Relaxed structures from a DFT study of Zn at the coincidence interface of Mo(001) with TiN(001)

They can include metastable forms and reference structures, such as a clean host or a free molecule. Learned potentials proposed many of the starting structures, and made any amorphous part.

A periodic cell (Mo73N36Ti36Zn), relaxed in r2SCAN with the first 26 atoms held:
146
Lattice="6.3013 6.3013 0 -6.3013 6.3013 0 -0.3913 -0.3913 23.6406" pbc="T T T"
Ti 0.128 2.231 19.224
N -2.032 6.373 19.151
Ti 2.118 4.221 19.257
N -4.114 4.291 19.339
Ti 0.077 6.375 19.267
Ti -2.03 8.482 19.267
Ti 2.101 8.51 19.252
Ti 0.106 10.506 19.252
Ti -2.035 4.213 19.351
N 0.045 4.298 19.352
N 4.235 4.281 19.358
N 2.178 6.338 19.358
Ti -4.191 6.37 19.351
Ti 4.269 6.372 19.354
N 0.043 8.448 19.354
N -4.107 8.45 19.352
N 0.029 0.049 19.465
N -2.054 2.132 19.465
Mo -3.588 4.816 21.495
Mo -0.289 4.812 21.5
Mo 2.977 5.08 21.509
Mo -3.592 8.115 21.5
Mo -0.277 8.128 21.508
Mo -0.518 1.585 21.584
Mo 3.044 7.966 21.555
Mo -0.438 11.449 21.555
Mo 0.067 2.17 0.995
Mo -3.089 5.317 0.985
Mo 0.054 5.319 0.977
Mo 3.193 5.297 0.986
Mo -3.084 8.458 0.978
Mo 0.047 8.452 0.981
Mo 3.19 8.469 0.999
Mo 0.064 11.596 0.999
Mo -1.521 3.743 2.535
Mo 1.633 3.735 2.526
Mo -4.663 6.884 2.534
Mo -1.518 6.886 2.51
Mo 1.624 6.882 2.528
Mo -1.521 10.029 2.528
Mo 1.629 10.034 2.537
Mo 4.78 6.883 2.582
Mo 0.056 2.161 4.124
Mo 0.054 5.319 4.138
Mo -3.088 8.46 4.14
Mo 3.196 8.46 4.147
Mo 0.056 11.601 4.146
Mo -3.096 5.309 4.151
Mo 3.203 5.307 4.151
Mo 0.053 8.459 4.16
Mo -1.53 3.743 5.684
Mo 1.64 3.744 5.682
Mo -4.664 6.876 5.683
Mo -1.52 6.886 5.699
Mo 1.631 6.884 5.703
Mo 4.769 6.874 5.699
Mo -1.52 10.037 5.704
Mo 1.629 10.034 5.705
Mo 0.055 2.159 7.196
Mo -3.095 5.31 7.313
Mo 0.055 5.348 7.29
Mo 3.204 5.307 7.309
Mo -3.056 8.461 7.29
Mo 0.053 8.458 7.312
Mo 3.167 8.46 7.289
Mo 0.055 11.572 7.29
Mo -1.395 3.612 8.752
Mo 1.509 3.612 8.753
Mo -4.795 7.008 8.751
Mo 4.905 7.008 8.756
Mo -1.594 6.81 8.874
Mo 1.706 6.809 8.874
Mo -1.596 10.112 8.876
Mo 1.708 10.11 8.871
Zn 0.055 8.461 10.12
Mo 0.057 2.156 10.571
Mo 0.062 5.727 10.664
Mo -2.682 8.464 10.661
Mo 2.784 8.46 10.67
Mo 0.058 11.191 10.669
Mo -2.179 4.389 10.994
Mo 2.29 4.395 10.995
Mo -4.016 6.226 10.995
Mo 4.129 6.233 11.003
N 0.058 6.34 12.803
N -2.065 8.462 12.8
Ti 0.059 8.464 12.761
N 2.179 8.46 12.818
N 0.055 10.585 12.818
N 0.055 2.158 12.892
Ti 0.055 0.112 12.976
Ti -1.992 2.16 12.977
Ti 2.105 2.163 12.979
Ti -4.195 4.21 13.004
Ti 0.059 4.207 12.977
N -2.044 4.261 13.021
N 2.158 4.262 13.029
N -4.145 6.361 13.021
Ti -1.992 6.412 12.99
Ti 2.109 6.411 13.002
N 4.259 6.362 13.035
Ti -1.995 10.514 13.001
Ti -2.042 4.258 15.048
Ti -4.148 6.361 15.048
N -2.045 6.361 15.039
Ti 0.06 6.376 15.029
Ti -2.028 8.465 15.029
N 0.059 8.463 14.991
N -2.051 2.161 15.086
Ti 0.056 2.16 15.125
N -4.142 4.263 15.068
N 0.056 4.269 15.073
Ti 2.156 4.26 15.067
N 4.259 4.264 15.068
N -6.244 6.355 15.087
N 2.16 6.363 15.068
Ti 4.261 6.364 15.069
N -4.136 8.46 15.073
Ti 2.144 8.463 15.054
Ti 0.057 10.549 15.053
Ti 0.04 0.057 17.246
Ti -2.047 2.143 17.246
N 0.056 2.16 17.192
N -2.045 4.25 17.205
Ti -4.127 4.278 17.182
Ti 0.039 4.282 17.198
N 2.159 4.262 17.184
Ti 4.259 4.288 17.201
N -4.155 6.361 17.206
Ti -2.049 6.355 17.185
N 0.064 6.364 17.173
Ti 2.183 6.363 17.2
N 4.262 6.366 17.226
Ti -4.124 8.443 17.197
N -2.041 8.47 17.172
Ti 0.046 8.451 17.18
N 2.16 8.463 17.176
N 0.058 10.564 17.175
Mo -1.912 6.493 22.946
Mo 1.24 3.344 22.993
Mo -1.909 3.367 23.03
Mo -5.039 6.495 23.029
Mo 1.221 6.498 22.988
Mo -1.906 9.626 22.989
Mo 1.232 9.635 22.998
Mo 4.383 6.487 23.178

A periodic cell (Mo73N36Ti36Zn), relaxed in r2SCAN with the first 26 atoms held:
146
Lattice="6.3013 6.3013 0 -6.3013 6.3013 0 -0.3913 -0.3913 23.6406" pbc="T T T"
Ti 0.128 2.231 19.224
N -2.032 6.373 19.151
Ti 2.118 4.221 19.257
N -4.114 4.291 19.339
Ti 0.077 6.375 19.267
Ti -2.03 8.482 19.267
Ti 2.101 8.51 19.252
Ti 0.106 10.506 19.252
Ti -2.035 4.213 19.351
N 0.045 4.298 19.352
N 4.235 4.281 19.358
N 2.178 6.338 19.358
Ti -4.191 6.37 19.351
Ti 4.269 6.372 19.354
N 0.043 8.448 19.354
N -4.107 8.45 19.352
N 0.029 0.049 19.465
N -2.054 2.132 19.465
Mo -3.588 4.816 21.495
Mo -0.289 4.812 21.5
Mo 2.977 5.08 21.509
Mo -3.592 8.115 21.5
Mo -0.277 8.128 21.508
Mo -0.518 1.585 21.584
Mo 3.044 7.966 21.555
Mo -0.438 11.449 21.555
Mo 0.068 2.146 0.989
Mo -3.088 5.293 0.976
Mo 0.055 5.299 0.972
Mo 3.195 5.272 0.977
Mo -3.08 8.433 0.973
Mo 0.048 8.428 0.972
Mo 3.189 8.443 0.995
Mo 0.065 11.57 0.992
Mo -1.522 3.709 2.523
Mo 1.634 3.701 2.515
Mo -4.663 6.847 2.524
Mo 1.624 6.848 2.526
Mo -1.518 6.851 2.509
Mo -1.521 9.993 2.525
Mo 1.629 9.999 2.534
Mo 4.78 6.847 2.572
Mo 0.058 2.116 4.106
Mo -3.097 5.263 4.128
Mo 0.055 5.271 4.134
Mo 3.206 5.261 4.129
Mo -3.086 8.413 4.13
Mo 0.055 8.412 4.138
Mo 3.197 8.413 4.139
Mo 0.056 11.555 4.135
Mo -1.53 3.683 5.655
Mo 1.642 3.685 5.654
Mo -4.665 6.82 5.664
Mo -1.522 6.823 5.698
Mo 1.633 6.821 5.7
Mo 4.771 6.819 5.68
Mo -1.519 9.982 5.699
Mo 1.63 9.979 5.702
Mo 0.056 2.088 7.171
Mo -3.1 5.247 7.282
Mo 3.212 5.245 7.28
Mo 0.056 5.266 7.279
Mo -3.048 8.396 7.28
Mo 0.053 8.386 7.266
Mo 3.159 8.396 7.28
Mo 0.056 11.499 7.276
Mo -1.448 3.522 8.709
Mo 1.56 3.521 8.711
Mo -4.801 6.932 8.732
Mo 4.915 6.932 8.738
Mo -1.641 6.685 8.888
Mo 1.754 6.682 8.887
Mo -1.561 10.027 8.889
Mo 1.673 10.026 8.885
Mo 0.057 8.23 10.01
Zn 0.056 5.19 10.26
Mo 0.054 2.113 10.526
Mo -2.691 8.454 10.667
Mo 2.802 8.452 10.668
Mo 0.06 11.136 10.675
Mo -2.29 4.355 10.965
Mo 2.406 4.36 10.966
Mo -4.048 6.217 11.004
Mo 4.163 6.221 11.01
Ti 0.06 8.502 12.709
N -2.065 8.476 12.838
N 0.056 2.19 12.876
Ti 0.061 4.303 12.929
N 2.182 8.475 12.852
N 0.057 10.595 12.856
Ti 0.057 0.127 12.986
Ti -1.979 2.18 12.979
Ti 2.092 2.183 12.983
Ti -4.189 4.216 13.015
N -2.036 4.289 12.991
N 2.153 4.29 12.999
N -4.147 6.378 13.022
Ti -1.947 6.428 12.973
N 0.059 6.415 12.999
Ti 2.069 6.427 12.981
N 4.264 6.378 13.034
Ti -1.998 10.521 13.011
Ti -2.027 4.277 15.027
Ti 2.143 4.28 15.046
Ti -4.152 6.378 15.044
N -2.044 6.377 15.037
Ti -2.022 8.475 15.039
N 0.06 8.486 15.03
N 0.058 0.069 15.09
N -2.05 2.179 15.082
Ti 0.058 2.182 15.116
N 2.167 2.177 15.069
N -4.133 4.277 15.072
N 0.057 4.283 15.058
N 4.253 4.278 15.073
Ti 0.063 6.401 15.092
N 2.162 6.379 15.066
Ti 4.266 6.381 15.063
Ti 2.14 8.474 15.064
Ti 0.059 10.562 15.074
Ti 0.04 0.065 17.244
Ti -2.046 2.152 17.241
N 0.056 2.169 17.186
Ti -4.123 4.287 17.183
N -2.043 4.257 17.201
Ti 0.039 4.286 17.206
N 2.158 4.271 17.179
Ti 4.258 4.297 17.198
N -4.155 6.369 17.207
Ti -2.054 6.361 17.193
N 0.065 6.374 17.2
Ti 2.189 6.37 17.21
N 4.263 6.375 17.227
Ti -4.124 8.454 17.192
N -2.042 8.478 17.18
Ti 0.046 8.461 17.198
N 2.161 8.471 17.182
N 0.059 10.573 17.184
Mo -1.912 6.48 22.946
Mo 1.24 3.332 22.987
Mo -1.909 3.357 23.026
Mo -5.038 6.483 23.025
Mo 1.221 6.485 22.986
Mo -1.907 9.615 22.987
Mo 1.233 9.622 22.998
Mo 4.383 6.475 23.175

A periodic cell (Mo73N36Ti36Zn), relaxed in r2SCAN with the first 26 atoms held:
146
Lattice="6.3013 6.3013 0 -6.3013 6.3013 0 -0.3913 -0.3913 23.6406" pbc="T T T"
Ti 0.128 2.231 19.224
N -2.032 6.373 19.151
Ti 2.118 4.221 19.257
N -4.114 4.291 19.339
Ti 0.077 6.375 19.267
Ti -2.03 8.482 19.267
Ti 2.101 8.51 19.252
Ti 0.106 10.506 19.252
Ti -2.035 4.213 19.351
N 0.045 4.298 19.352
N 4.235 4.281 19.358
N 2.178 6.338 19.358
Ti -4.191 6.37 19.351
Ti 4.269 6.372 19.354
N 0.043 8.448 19.354
N -4.107 8.45 19.352
N 0.029 0.049 19.465
N -2.054 2.132 19.465
Mo -3.588 4.816 21.495
Mo -0.289 4.812 21.5
Mo 2.977 5.08 21.509
Mo -3.592 8.115 21.5
Mo -0.277 8.128 21.508
Mo -0.518 1.585 21.584
Mo 3.044 7.966 21.555
Mo -0.438 11.449 21.555
Mo 0.093 2.171 0.988
Mo -3.063 5.318 0.975
Mo 0.079 5.321 0.973
Mo 3.219 5.296 0.979
Mo -3.056 8.458 0.972
Mo 0.074 8.452 0.974
Mo 3.214 8.469 0.996
Mo 0.089 11.595 0.994
Mo -1.485 3.745 2.523
Mo 1.669 3.736 2.516
Mo -4.626 6.885 2.524
Mo -1.483 6.887 2.508
Mo 1.66 6.885 2.526
Mo -1.485 10.029 2.526
Mo 1.665 10.036 2.535
Mo 4.817 6.883 2.57
Mo 0.103 2.161 4.106
Mo -3.048 5.312 4.128
Mo 0.103 5.32 4.13
Mo 3.252 5.307 4.128
Mo -3.04 8.46 4.127
Mo 0.103 8.46 4.14
Mo 3.245 8.462 4.144
Mo 0.104 11.601 4.138
Mo -1.468 3.746 5.656
Mo 1.696 3.743 5.663
Mo -4.607 6.878 5.664
Mo -1.465 6.886 5.696
Mo 1.696 6.884 5.701
Mo 4.831 6.873 5.673
Mo -1.465 10.037 5.699
Mo 1.693 10.037 5.705
Mo 0.128 2.161 7.17
Mo -3.03 5.318 7.282
Mo 3.269 5.302 7.279
Mo 0.12 5.358 7.28
Mo -2.982 8.462 7.275
Mo 0.125 8.46 7.267
Mo 3.251 8.46 7.277
Mo 0.121 11.566 7.281
Mo 1.585 3.604 8.733
Mo -1.305 3.664 8.71
Mo -4.715 7.02 8.732
Mo 4.998 6.958 8.714
Mo -1.506 6.847 8.89
Mo 1.836 6.759 8.887
Mo -1.511 10.079 8.89
Mo 1.839 10.167 8.887
Mo 0.298 8.467 10.003
Zn 3.324 8.461 10.259
Mo 0.091 2.156 10.531
Mo 0.073 5.719 10.67
Mo -2.63 8.466 10.666
Mo 0.065 11.209 10.671
Mo 2.299 4.36 11.004
Mo -2.141 4.503 10.964
Mo 4.161 6.121 10.974
Mo -4.007 6.261 11.003
Ti 0.023 8.465 12.703
N 0.045 6.34 12.837
N -2.074 8.463 12.835
Ti -2.091 2.161 12.922
N 0.022 2.158 12.878
N 0.043 10.586 12.852
Ti 0.036 0.126 12.98
Ti 2.091 2.163 12.988
Ti -4.209 4.169 12.982
Ti 0.039 4.194 12.981
N -2.07 4.255 12.991
N 2.143 4.258 13.03
N -4.16 6.366 13.022
Ti -1.998 6.409 13
N 4.232 6.369 13.005
Ti 2.095 6.453 12.983
N 2.11 8.46 13.017
Ti -2 10.519 13.012
Ti -2.061 4.243 15.026
Ti -4.163 6.366 15.043
N -2.058 6.353 15.043
Ti 0.049 6.38 15.039
Ti 4.242 6.378 15.045
Ti -2.041 8.467 15.049
N 0.036 8.465 15.032
N 0.04 0.053 15.083
N -2.065 2.161 15.072
Ti 0.038 2.162 15.115
N 2.15 2.159 15.076
N -4.158 4.264 15.066
N 0.038 4.271 15.07
Ti 2.138 4.255 15.062
N 4.246 4.272 15.073
N 2.144 6.363 15.067
Ti 2.118 8.464 15.112
Ti 0.048 10.545 15.064
Ti 0.031 0.059 17.242
N 0.047 2.161 17.187
N -2.053 4.249 17.201
Ti -4.133 4.283 17.192
Ti 0.029 4.28 17.193
N 2.15 4.263 17.185
Ti 4.251 4.289 17.199
N -4.164 6.361 17.208
Ti -2.06 6.355 17.185
N 0.058 6.363 17.179
Ti 2.178 6.362 17.209
N 4.255 6.369 17.22
Ti -4.131 8.442 17.195
N -2.049 8.47 17.18
Ti 0.034 8.451 17.198
N 2.151 8.463 17.203
N 0.05 10.565 17.182
Ti -2.051 2.144 17.256
Mo -1.9 6.493 22.947
Mo 1.256 3.347 22.989
Mo -1.896 3.368 23.025
Mo -5.027 6.496 23.024
Mo 1.232 6.499 22.988
Mo -1.893 9.628 22.989
Mo 1.245 9.635 23
Mo 4.394 6.488 23.174

A periodic cell (Mo73N36Ti36Zn), relaxed in r2SCAN with the first 26 atoms held:
146
Lattice="6.3013 6.3013 0 -6.3013 6.3013 0 -0.3913 -0.3913 23.6406" pbc="T T T"
Ti 0.128 2.231 19.224
N -2.032 6.373 19.151
Ti 2.118 4.221 19.257
N -4.114 4.291 19.339
Ti 0.077 6.375 19.267
Ti -2.03 8.482 19.267
Ti 2.101 8.51 19.252
Ti 0.106 10.506 19.252
Ti -2.035 4.213 19.351
N 0.045 4.298 19.352
N 4.235 4.281 19.358
N 2.178 6.338 19.358
Ti -4.191 6.37 19.351
Ti 4.269 6.372 19.354
N 0.043 8.448 19.354
N -4.107 8.45 19.352
N 0.029 0.049 19.465
N -2.054 2.132 19.465
Mo -3.588 4.816 21.495
Mo -0.289 4.812 21.5
Mo 2.977 5.08 21.509
Mo -3.592 8.115 21.5
Mo -0.277 8.128 21.508
Mo -0.518 1.585 21.584
Mo 3.044 7.966 21.555
Mo -0.438 11.449 21.555
Mo 0.065 2.168 0.992
Mo -3.09 5.315 0.981
Mo 0.053 5.321 0.976
Mo 3.193 5.296 0.975
Mo -3.083 8.457 0.977
Mo 0.047 8.451 0.975
Mo 3.189 8.467 0.994
Mo 0.063 11.594 0.994
Mo -1.524 3.741 2.528
Mo 1.631 3.734 2.53
Mo -4.665 6.88 2.528
Mo -1.521 6.884 2.515
Mo 1.622 6.881 2.527
Mo -1.523 10.026 2.526
Mo 1.627 10.031 2.548
Mo 4.777 6.88 2.597
Mo 0.053 2.156 4.116
Mo -3.098 5.305 4.141
Mo 0.051 5.313 4.136
Mo 3.201 5.304 4.124
Mo -3.092 8.455 4.136
Mo 0.051 8.456 4.143
Mo 3.196 8.452 4.133
Mo 0.048 11.6 4.133
Mo -1.528 3.741 5.667
Mo 1.637 3.742 5.667
Mo -4.665 6.876 5.665
Mo -1.53 6.875 5.703
Mo 1.626 6.875 5.695
Mo 4.771 6.873 5.729
Mo -1.529 10.03 5.694
Mo 1.631 10.035 5.708
Mo 0.055 2.159 7.184
Mo -3.103 5.301 7.316
Mo 0.04 5.335 7.303
Mo 3.192 5.293 7.263
Mo -3.069 8.445 7.302
Mo 0.041 8.445 7.261
Mo 3.157 8.456 7.274
Mo 0.052 11.561 7.271
Mo -1.426 3.573 8.735
Mo 1.509 3.612 8.738
Mo -4.831 6.978 8.733
Zn 4.88 6.981 8.73
Mo -1.616 6.789 8.882
Mo 1.759 6.79 8.883
Mo 1.708 10.112 8.894
Mo -1.617 10.164 8.884
Mo 0.05 8.456 9.953
Mo 0.141 2.24 10.564
Mo 0.059 5.656 10.617
Mo 2.88 8.42 10.616
Mo -2.757 8.462 10.611
Mo 0.013 11.29 10.609
Mo -2.168 4.399 11
Mo 2.303 4.409 11.005
Mo -4.006 6.235 11
Mo 4.129 6.235 11.049
Ti 0.058 8.461 12.525
N 0.062 6.355 12.82
N -2.05 8.466 12.817
N 2.17 8.463 12.822
N 0.058 10.574 12.823
N 0.061 2.164 12.899
Ti 0.067 0.124 12.978
Ti -1.98 2.172 12.979
Ti 2.105 2.171 12.974
Ti -4.206 4.199 12.988
Ti 0.066 4.207 12.975
N -2.043 4.269 13.016
N 2.162 4.266 13.035
N -4.136 6.362 13.016
Ti -1.978 6.427 12.989
Ti 2.103 6.423 12.995
N 4.259 6.363 13.039
Ti -1.982 10.508 12.993
Ti -2.039 4.258 15.043
Ti -4.147 6.364 15.043
N -2.042 6.363 15.039
Ti 0.062 6.391 15.049
Ti -2.013 8.468 15.049
N 0.061 8.466 15.029
N -2.053 2.163 15.085
Ti 0.062 2.165 15.121
N -4.14 4.265 15.061
N 0.059 4.277 15.074
Ti 2.156 4.259 15.073
N 4.261 4.266 15.065
N -6.241 6.353 15.085
N 2.163 6.365 15.066
Ti 4.265 6.368 15.064
N -4.128 8.463 15.073
Ti 2.131 8.467 15.067
Ti 0.061 10.536 15.068
Ti 0.042 0.058 17.242
Ti -2.046 2.145 17.242
N 0.057 2.161 17.189
Ti -4.125 4.28 17.177
N -2.044 4.251 17.206
Ti 0.038 4.283 17.197
N 2.161 4.264 17.185
Ti 4.263 4.29 17.197
N -4.154 6.362 17.206
Ti -2.049 6.356 17.184
N 0.066 6.366 17.18
Ti 2.185 6.365 17.197
N 4.264 6.368 17.225
Ti -4.123 8.443 17.197
N -2.039 8.472 17.179
Ti 0.047 8.451 17.198
N 2.16 8.465 17.18
N 0.06 10.564 17.18
Mo -1.913 6.492 22.948
Mo 1.24 3.344 22.995
Mo -1.911 3.367 23.027
Mo -5.039 6.495 23.027
Mo 1.221 6.496 22.99
Mo -1.908 9.626 22.989
Mo 1.232 9.636 23.006
Mo 4.384 6.488 23.186

A periodic cell (Mo73N36Ti36Zn), relaxed in r2SCAN with the first 26 atoms held:
146
Lattice="6.3013 6.3013 0 -6.3013 6.3013 0 -0.3913 -0.3913 23.6406" pbc="T T T"
Ti 0.128 2.231 19.224
N -2.032 6.373 19.151
Ti 2.118 4.221 19.257
N -4.114 4.291 19.339
Ti 0.077 6.375 19.267
Ti -2.03 8.482 19.267
Ti 2.101 8.51 19.252
Ti 0.106 10.506 19.252
Ti -2.035 4.213 19.351
N 0.045 4.298 19.352
N 4.235 4.281 19.358
N 2.178 6.338 19.358
Ti -4.191 6.37 19.351
Ti 4.269 6.372 19.354
N 0.043 8.448 19.354
N -4.107 8.45 19.352
N 0.029 0.049 19.465
N -2.054 2.132 19.465
Mo -3.588 4.816 21.495
Mo -0.289 4.812 21.5
Mo 2.977 5.08 21.509
Mo -3.592 8.115 21.5
Mo -0.277 8.128 21.508
Mo -0.518 1.585 21.584
Mo 3.044 7.966 21.555
Mo -0.438 11.449 21.555
Mo 0.07 2.174 0.991
Mo -3.085 5.32 0.982
Mo 0.057 5.323 0.973
Mo 3.194 5.297 0.976
Mo -3.081 8.461 0.975
Mo 0.049 8.455 0.975
Mo 3.191 8.471 0.999
Mo 0.066 11.596 0.998
Mo -1.518 3.748 2.528
Mo 1.635 3.739 2.542
Mo -4.658 6.886 2.528
Mo -1.515 6.89 2.522
Mo 1.626 6.885 2.527
Mo -1.519 10.031 2.528
Mo 1.632 10.036 2.542
Mo 4.783 6.887 2.585
Mo 0.062 2.166 4.116
Mo -3.09 5.315 4.141
Mo 0.064 5.32 4.123
Mo 3.207 5.312 4.125
Mo -3.085 8.47 4.125
Mo 0.058 8.464 4.143
Mo 3.202 8.466 4.146
Mo 0.06 11.608 4.145
Mo -1.525 3.745 5.667
Mo 1.642 3.747 5.711
Mo -4.663 6.879 5.666
Mo -1.52 6.886 5.704
Mo 1.642 6.892 5.695
Mo 4.774 6.879 5.685
Mo -1.513 10.047 5.696
Mo 1.641 10.046 5.71
Mo 0.058 2.163 7.185
Mo -3.081 5.322 7.315
Mo 3.219 5.321 7.262
Mo 0.062 5.363 7.273
Mo -3.042 8.466 7.271
Mo 0.067 8.473 7.263
Mo 3.182 8.478 7.302
Mo 0.074 11.587 7.303
Mo -1.352 3.648 8.736
Zn 1.534 3.635 8.731
Mo 4.907 7.01 8.74
Mo -4.758 7.05 8.733
Mo -1.59 6.817 8.899
Mo 1.729 6.756 8.885
Mo -1.651 10.133 8.886
Mo 1.737 10.14 8.878
Mo 0.075 8.481 9.95
Mo -0.031 2.07 10.566
Mo 0.101 5.646 10.62
Mo -2.77 8.507 10.612
Mo 2.875 8.464 10.606
Mo 0.06 11.28 10.604
Mo -2.185 4.384 11.001
Mo 2.286 4.393 11.044
Mo -4.023 6.219 11.001
Mo 4.113 6.216 11.01
Ti 0.061 8.463 12.521
N 0.056 6.352 12.81
N -2.053 8.46 12.807
N 2.165 8.457 12.833
N 0.052 10.569 12.834
N 0.047 2.151 12.899
Ti 0.049 0.111 12.971
Ti -1.992 2.152 12.971
Ti 2.091 2.153 12.982
Ti -4.21 4.195 13.001
Ti 0.049 4.195 12.982
N -2.051 4.262 13.016
N 2.158 4.262 13.034
N -4.144 6.354 13.017
Ti -1.982 6.424 12.978
Ti 2.1 6.42 12.996
N 4.255 6.358 13.038
Ti -1.985 10.503 12.994
Ti -2.042 4.254 15.043
Ti -4.151 6.361 15.043
N -2.046 6.359 15.032
Ti 0.058 6.389 15.042
Ti -2.016 8.463 15.042
N 0.057 8.462 15.03
N -2.057 2.158 15.086
Ti 0.054 2.158 15.121
N -4.143 4.261 15.067
N 0.053 4.272 15.073
Ti 2.152 4.254 15.062
N 4.258 4.263 15.066
N -6.247 6.348 15.086
N 2.159 6.362 15.066
Ti 4.261 6.363 15.075
N -4.132 8.458 15.072
Ti 2.129 8.462 15.076
Ti 0.056 10.534 15.075
Ti 0.04 0.057 17.247
Ti -2.047 2.143 17.246
N 0.056 2.16 17.189
N -2.046 4.249 17.206
Ti -4.126 4.279 17.179
Ti 0.036 4.282 17.194
N 2.157 4.26 17.183
Ti 4.258 4.286 17.198
N -4.156 6.36 17.206
Ti -2.05 6.355 17.183
N 0.064 6.365 17.178
Ti 2.182 6.362 17.197
N 4.261 6.366 17.227
Ti -4.124 8.441 17.194
Ti 0.044 8.449 17.198
N -2.041 8.469 17.178
N 2.158 8.462 17.183
N 0.057 10.562 17.183
Mo 1.243 3.345 23
Mo -1.908 3.367 23.027
Mo -5.038 6.496 23.027
Mo -1.913 6.493 22.954
Mo 1.223 6.499 22.99
Mo -1.906 9.629 22.991
Mo 1.233 9.636 23.002
Mo 4.385 6.488 23.182

A periodic cell (Mo73N36Ti36Zn), relaxed in r2SCAN with the first 26 atoms held:
146
Lattice="6.3013 6.3013 0 -6.3013 6.3013 0 -0.3913 -0.3913 23.6406" pbc="T T T"
Ti 0.128 2.231 19.224
N -2.032 6.373 19.151
Ti 2.118 4.221 19.257
N -4.114 4.291 19.339
Ti 0.077 6.375 19.267
Ti -2.03 8.482 19.267
Ti 2.101 8.51 19.252
Ti 0.106 10.506 19.252
Ti -2.035 4.213 19.351
N 0.045 4.298 19.352
N 4.235 4.281 19.358
N 2.178 6.338 19.358
Ti -4.191 6.37 19.351
Ti 4.269 6.372 19.354
N 0.043 8.448 19.354
N -4.107 8.45 19.352
N 0.029 0.049 19.465
N -2.054 2.132 19.465
Mo -3.588 4.816 21.495
Mo -0.289 4.812 21.5
Mo 2.977 5.08 21.509
Mo -3.592 8.115 21.5
Mo -0.277 8.128 21.508
Mo -0.518 1.585 21.584
Mo 3.044 7.966 21.555
Mo -0.438 11.449 21.555
Mo 0.065 2.175 0.994
Mo -3.09 5.32 0.976
Mo 0.052 5.324 0.971
Mo 3.191 5.302 0.982
Mo -3.083 8.463 0.978
Mo 0.046 8.455 0.975
Mo 3.189 8.473 0.993
Mo 0.062 11.598 0.998
Mo -1.524 3.748 2.549
Mo 1.63 3.742 2.521
Mo -4.665 6.887 2.535
Mo -1.521 6.891 2.51
Mo 1.62 6.889 2.54
Mo -1.524 10.033 2.531
Mo 1.628 10.039 2.537
Mo 4.776 6.889 2.577
Mo 0.053 2.168 4.117
Mo -3.099 5.316 4.125
Mo 0.046 5.321 4.123
Mo 3.199 5.314 4.142
Mo -3.092 8.467 4.137
Mo 0.052 8.465 4.143
Mo 3.197 8.472 4.131
Mo 0.051 11.609 4.145
Mo -1.529 3.745 5.714
Mo 1.637 3.747 5.666
Mo -4.667 6.882 5.669
Mo -1.531 6.894 5.693
Mo 1.632 6.888 5.707
Mo 4.77 6.878 5.684
Mo -1.531 10.049 5.706
Mo 1.622 10.048 5.699
Mo 0.057 2.162 7.187
Mo -3.106 5.327 7.268
Mo 3.195 5.321 7.312
Mo 0.048 5.364 7.272
Mo -3.069 8.48 7.302
Mo 0.041 8.474 7.262
Mo 3.157 8.469 7.271
Mo 0.04 11.59 7.303
Zn -1.42 3.638 8.729
Mo 1.468 3.647 8.735
Mo -4.79 7.009 8.733
Mo 4.872 7.051 8.74
Mo -1.611 6.761 8.89
Mo 1.702 6.814 8.893
Mo -1.619 10.137 8.88
Mo 1.765 10.133 8.884
Mo 0.048 8.484 9.955
Mo 0.139 2.074 10.565
Mo 0.021 5.653 10.63
Mo -2.765 8.468 10.605
Mo 2.876 8.5 10.62
Mo 0.054 11.282 10.604
Mo -2.173 4.389 11.04
Mo 2.296 4.389 11.003
Mo -4 6.213 11.001
Mo 4.134 6.223 11.009
Ti 0.059 8.464 12.528
N 0.06 6.352 12.811
N -2.05 8.459 12.817
N 2.17 8.458 12.823
N 0.06 10.57 12.834
N 0.062 2.151 12.897
Ti 0.064 0.111 12.97
Ti -1.979 2.15 12.981
Ti 2.105 2.155 12.973
Ti -4.202 4.199 12.994
Ti 0.069 4.194 12.983
N -2.043 4.26 13.025
N 2.166 4.263 13.025
N -4.14 6.357 13.025
Ti -1.983 6.421 12.984
Ti 2.101 6.422 12.992
N 4.259 6.354 13.03
Ti -1.978 10.499 12.999
Ti -2.038 4.253 15.045
N -2.043 6.359 15.036
Ti 0.062 6.388 15.04
Ti -2.014 8.465 15.049
N 0.062 8.462 15.03
N -2.052 2.158 15.085
Ti 0.062 2.157 15.12
N -4.139 4.262 15.065
N 0.059 4.272 15.073
Ti 2.156 4.255 15.061
N 4.261 4.263 15.068
N -6.241 6.349 15.086
Ti -4.147 6.361 15.055
N 2.163 6.362 15.063
Ti 4.266 6.363 15.062
N -4.128 8.458 15.073
Ti 2.132 8.462 15.068
Ti 0.06 10.535 15.075
Ti 0.041 0.056 17.247
Ti -2.045 2.142 17.242
N 0.057 2.159 17.189
N -2.043 4.249 17.205
Ti -4.124 4.277 17.18
Ti 0.039 4.282 17.194
N 2.16 4.262 17.184
Ti 4.261 4.287 17.197
N -4.153 6.359 17.206
Ti -2.046 6.354 17.184
N 0.067 6.364 17.178
Ti 2.184 6.362 17.194
N 4.263 6.366 17.225
Ti -4.122 8.443 17.197
Ti 0.047 8.449 17.198
N -2.039 8.469 17.18
N 2.16 8.462 17.181
N 0.06 10.563 17.183
Mo -1.914 6.495 22.949
Mo 1.239 3.348 22.991
Mo -1.911 3.368 23.037
Mo -5.039 6.499 23.029
Mo 1.222 6.5 22.995
Mo -1.909 9.629 22.989
Mo 1.23 9.64 23.002
Mo 4.382 6.489 23.178
